Relaxed point defects in SiO2 (C2/c)

Each is one defect in a periodic cell, named by the atoms that it adds and removes. Nearby atoms may have rearranged, and its site needn't be the most stable one. Unless it was free, the lattice is the bulk crystal's, which may come from another functional.

Sb in place of one Si atom (O48SbSi23, charge +1), loosely relaxed in HSE06:
72
Lattice="0 -9.7343 0 5.4785 -4.8672 -6.7682 8.3071 0 6.8049" pbc="T T T"
O 5.452 -13.245 -5.615
O 5.346 -8.663 -5.491
Si 4.11 -9.602 -5.074
Sb 4.111 -4.65 -5.072
O 7.669 -14.299 -4.632
O 7.76 -9.398 -4.647
Si 8.271 -10.902 -4.403
Si 8.134 -6.096 -4.392
O 4.557 -10.535 -3.836
O 4.747 -5.763 -3.743
O 7.841 -11.39 -2.931
O 7.769 -6.55 -2.894
Si 4.187 -10.988 -2.338
Si 4.196 -6.126 -2.224
O 2.612 -5.871 -2.216
O 4.637 -2.798 -2.157
O 9.506 -13.252 -2.089
O 2.59 -10.878 -2.127
O 9.504 -8.416 -2.12
O 4.574 -7.656 -1.987
Si 8.26 -12.318 -1.676
Si 1.397 -9.891 -1.698
Si 8.261 -7.49 -1.675
O 11.944 -7.657 -1.353
O 7.016 -3.521 -1.263
O 11.883 -12.533 -1.184
O 4.976 -10.097 -1.239
O 7.017 -8.416 -1.23
O 4.981 -5.194 -1.183
Si 12.324 -6.127 -1.12
Si 12.335 -10.989 -1.005
Si 5.436 -8.577 -0.962
Si 5.431 -3.651 -1.025
O 1.933 -8.962 -0.489
O 8.753 -6.549 -0.457
O 1.808 -4.097 -0.461
O 8.677 -11.388 -0.422
O 11.782 -5.763 0.401
O 5.021 -3.164 0.444
O 11.971 -10.535 0.494
O 5.092 -8.113 0.544
Si 1.619 -8.458 0.994
Si 8.393 -6.095 1.042
Si 1.453 -3.651 1.047
Si 8.256 -10.9 1.053
O 6.664 -11.003 1.246
O 2.115 -6.961 1.218
O 8.77 -9.397 1.294
O 6.808 -6.213 1.256
O 8.86 -4.564 1.28
O 1.861 -2.11 1.277
Si 5.576 -7.125 1.731
Si 5.475 -2.257 1.694
O 9.191 -6.976 2.14
O 8.939 -11.828 2.197
O 11.181 -8.665 2.15
O 4.385 -6.139 2.18
O 4.241 -1.346 2.167
O 11.075 -3.515 2.276
Si 9.594 -8.518 2.371
Si 9.429 -3.591 2.425
O 5.957 -3.244 2.882
O 6.032 -8.031 2.982
O 9.232 -8.966 3.878
O 9.107 -4.096 3.906
Si 5.613 -8.518 4.449
Si 5.607 -3.71 4.386
O 6.058 -0.327 4.61
O 6.067 -5.23 4.666
Si 9.644 -5.024 5.116
O 8.454 -6.013 5.546
O 8.43 -1.006 5.633

Sb in place of one Si atom (O48SbSi23, atomic moments summing to 0.8 μB), loosely relaxed in HSE06:
72
Lattice="0 -9.7343 0 5.4785 -4.8672 -6.7682 8.3071 0 6.8049" pbc="T T T"
O 5.344 -8.71 -5.447
Sb 4.291 -4.645 -5.291
O 5.636 -12.963 -5.02
Si 4.09 -9.626 -5.03
O 7.887 -14.281 -4.7
O 7.82 -9.351 -4.732
Si 8.176 -6.107 -4.444
O 4.633 -5.838 -3.842
O 4.477 -10.476 -3.726
O 7.882 -11.323 -3
O 7.791 -6.538 -2.94
Si 4.166 -6.129 -2.328
Si 4.108 -10.941 -2.235
O 9.444 -8.48 -2.178
O 2.585 -5.887 -2.162
O 9.524 -13.19 -2.128
O 4.538 -2.744 -2.057
O 2.523 -10.797 -1.973
O 4.506 -7.662 -1.975
Si 8.259 -12.271 -1.747
Si 8.239 -7.503 -1.725
O 11.874 -7.719 -1.395
O 7.005 -3.482 -1.408
O 6.972 -8.395 -1.286
O 5.01 -5.204 -1.31
O 11.92 -12.594 -1.162
O 4.933 -10.064 -1.145
Si 12.179 -6.173 -1.121
Si 5.437 -3.671 -1.093
Si 12.328 -11.034 -0.965
Si 5.401 -8.532 -0.951
O 8.636 -11.36 -0.469
O 8.764 -6.593 -0.501
O 1.726 -4.034 -0.512
O 1.597 -8.9 -0.399
O 11.566 -5.864 0.351
O 5.127 -3.3 0.433
O 11.996 -10.603 0.549
O 5.129 -8.054 0.564
Si 8.29 -10.951 1.049
Si 8.449 -6.094 0.996
Si 1.428 -3.623 1.014
Si 1.629 -8.364 1.115
O 2.348 -6.931 1.131
O 6.86 -6.178 1.224
O 8.918 -4.566 1.202
O 1.816 -2.075 1.25
O 6.716 -11.122 1.314
O 8.728 -9.424 1.301
Si 5.637 -7.07 1.74
Si 5.52 -2.391 1.691
O 9.092 -11.863 2.112
O 11.138 -8.694 2.118
O 9.173 -6.997 2.121
O 4.265 -1.497 2.121
O 4.492 -6.041 2.218
Si 2.889 -5.969 2.31
O 11.173 -3.675 2.307
Si 9.561 -8.537 2.37
Si 9.562 -3.644 2.363
O 5.957 -3.392 2.878
O 6.087 -7.985 2.993
O 9.093 -4.131 3.826
O 9.189 -8.968 3.879
Si 5.627 -8.524 4.436
Si 5.554 -3.8 4.38
O 5.984 -0.357 4.547
O 5.98 -5.313 4.736
Si 9.619 -5.009 5.076
Si 9.561 -9.867 5.166
O 8.425 -5.99 5.534
O 8.298 -1.053 5.578

Sb in place of one Si atom (O48SbSi23, charge -1), loosely relaxed in HSE06:
72
Lattice="0 -9.7343 0 5.4785 -4.8672 -6.7682 8.3071 0 6.8049" pbc="T T T"
O 5.354 -8.736 -5.423
Sb 4.401 -4.651 -5.372
Si 4.083 -9.634 -5.015
O 5.732 -12.804 -4.844
O 7.845 -9.36 -4.766
O 7.913 -14.281 -4.727
Si 8.18 -6.098 -4.467
O 4.621 -5.844 -3.834
O 4.428 -10.449 -3.682
O 7.92 -11.301 -3.025
O 7.796 -6.545 -2.964
Si 4.159 -6.125 -2.343
Si 4.058 -10.923 -2.197
O 9.438 -8.492 -2.19
O 9.512 -13.191 -2.133
O 2.574 -5.908 -2.133
O 4.471 -2.729 -2.022
O 2.483 -10.756 -1.905
O 4.49 -7.656 -1.945
Si 8.253 -12.258 -1.77
Si 8.231 -7.513 -1.749
O 11.893 -7.745 -1.437
O 6.977 -3.447 -1.446
O 6.963 -8.412 -1.326
O 4.995 -5.196 -1.306
O 11.901 -12.592 -1.164
O 4.918 -10.061 -1.116
Si 12.104 -6.188 -1.077
Si 5.414 -3.661 -1.113
Si 12.315 -11.039 -0.962
Si 5.398 -8.529 -0.945
O 8.623 -11.354 -0.482
O 8.735 -6.608 -0.519
O 1.699 -4.028 -0.53
O 1.514 -8.858 -0.353
O 11.44 -5.925 0.34
O 5.137 -3.299 0.422
O 11.992 -10.599 0.553
O 5.186 -8.053 0.578
Si 8.486 -6.093 0.984
Si 1.428 -3.631 1.004
Si 8.311 -10.973 1.054
O 2.489 -6.948 1.081
Si 1.604 -8.3 1.175
O 6.895 -6.169 1.236
O 8.936 -4.564 1.18
O 1.828 -2.088 1.235
O 6.739 -11.15 1.332
O 8.73 -9.442 1.319
Si 5.525 -2.405 1.688
Si 5.674 -7.059 1.753
O 9.145 -11.883 2.084
O 11.13 -8.7 2.121
O 9.169 -7.009 2.122
O 4.273 -1.503 2.108
O 4.544 -6.012 2.23
Si 2.935 -5.971 2.278
Si 9.643 -3.666 2.332
O 11.232 -3.71 2.283
Si 9.558 -8.544 2.387
O 5.939 -3.427 2.859
O 6.093 -7.985 3.007
O 9.121 -4.145 3.789
O 9.179 -8.956 3.898
Si 5.618 -8.541 4.443
Si 5.55 -3.816 4.369
O 5.956 -0.373 4.535
O 5.955 -5.332 4.739
Si 9.613 -5.012 5.056
Si 9.497 -9.841 5.221
O 8.405 -5.977 5.517
O 8.238 -1.054 5.561
